Relaxed point defects in LiCu5Nb2S8 (I-4m2)

Each is one defect in a periodic cell, named by the atoms that it adds and removes. Nearby atoms may have rearranged, and its site needn't be the most stable one. Unless it was free, the lattice is the bulk crystal's, which may come from another functional.

Zr in place of one Nb atom (Cu20Li4Nb7S32Zr, charge +2, atomic moments summing to 0.8 μB), relaxed in r2SCAN:
64
Lattice="-7.7585 -7.7585 0 7.7585 -7.7585 0 0 0 11.3727" pbc="T T T"
Li 0.005 -15.507 0.01
Cu 3.882 -11.633 -0.001
Li 0.004 -7.758 0.003
Cu 3.88 -3.879 0
S -1.996 -11.634 1.432
S 1.983 -11.626 1.444
S -1.994 -3.872 1.432
S 1.982 -3.882 1.445
S 5.783 -7.753 1.52
S -5.785 -7.752 1.554
S -1.877 -7.753 1.583
S 1.884 -7.755 1.588
Cu -1.949 -13.541 2.82
Cu 1.936 -13.538 2.827
Nb 3.877 -11.632 2.781
Cu -1.913 -9.723 2.84
Cu 1.914 -9.72 2.844
Cu -1.909 -5.782 2.839
Cu 1.915 -5.791 2.846
Nb 3.875 -3.876 2.782
Cu -1.944 -1.969 2.832
Cu 1.933 -1.968 2.826
Nb 0.002 -7.755 2.911
Zr 7.74 -7.751 2.876
S -3.872 -9.752 4.102
S 3.873 -9.757 4.112
S -3.869 -5.756 4.101
S 3.873 -5.752 4.112
S -0.002 -9.648 4.244
S 0 -5.863 4.245
S -0.007 -13.558 4.269
S -0.011 -1.945 4.268
Li -3.876 -11.629 5.687
Cu -7.753 -7.759 5.683
Cu 0.001 -7.757 5.683
Li -3.874 -3.88 5.686
S -5.873 -7.756 7.13
S -1.897 -7.757 7.127
S 1.89 -7.757 7.12
S 5.874 -7.757 7.13
S -1.993 -11.633 7.276
S 2.001 -11.635 7.268
S -1.992 -3.88 7.277
S 1.999 -3.879 7.27
Cu -5.797 -9.671 8.527
Cu -1.965 -9.67 8.529
Cu 1.964 -9.669 8.527
Cu 5.801 -9.672 8.524
Nb -7.756 -7.755 8.477
Nb -0.004 -7.757 8.461
Cu -5.795 -5.842 8.526
Cu -1.964 -5.844 8.529
Cu 1.963 -5.845 8.528
Cu 5.799 -5.841 8.523
Nb -3.879 -11.635 8.596
Nb -3.878 -3.878 8.596
S 0.003 -13.63 9.79
S 0.001 -9.636 9.791
S 0.001 -5.879 9.792
S 0.002 -1.878 9.793
S -3.881 -9.747 9.931
S 3.878 -9.743 9.925
S -3.88 -5.766 9.931
S 3.877 -5.77 9.926
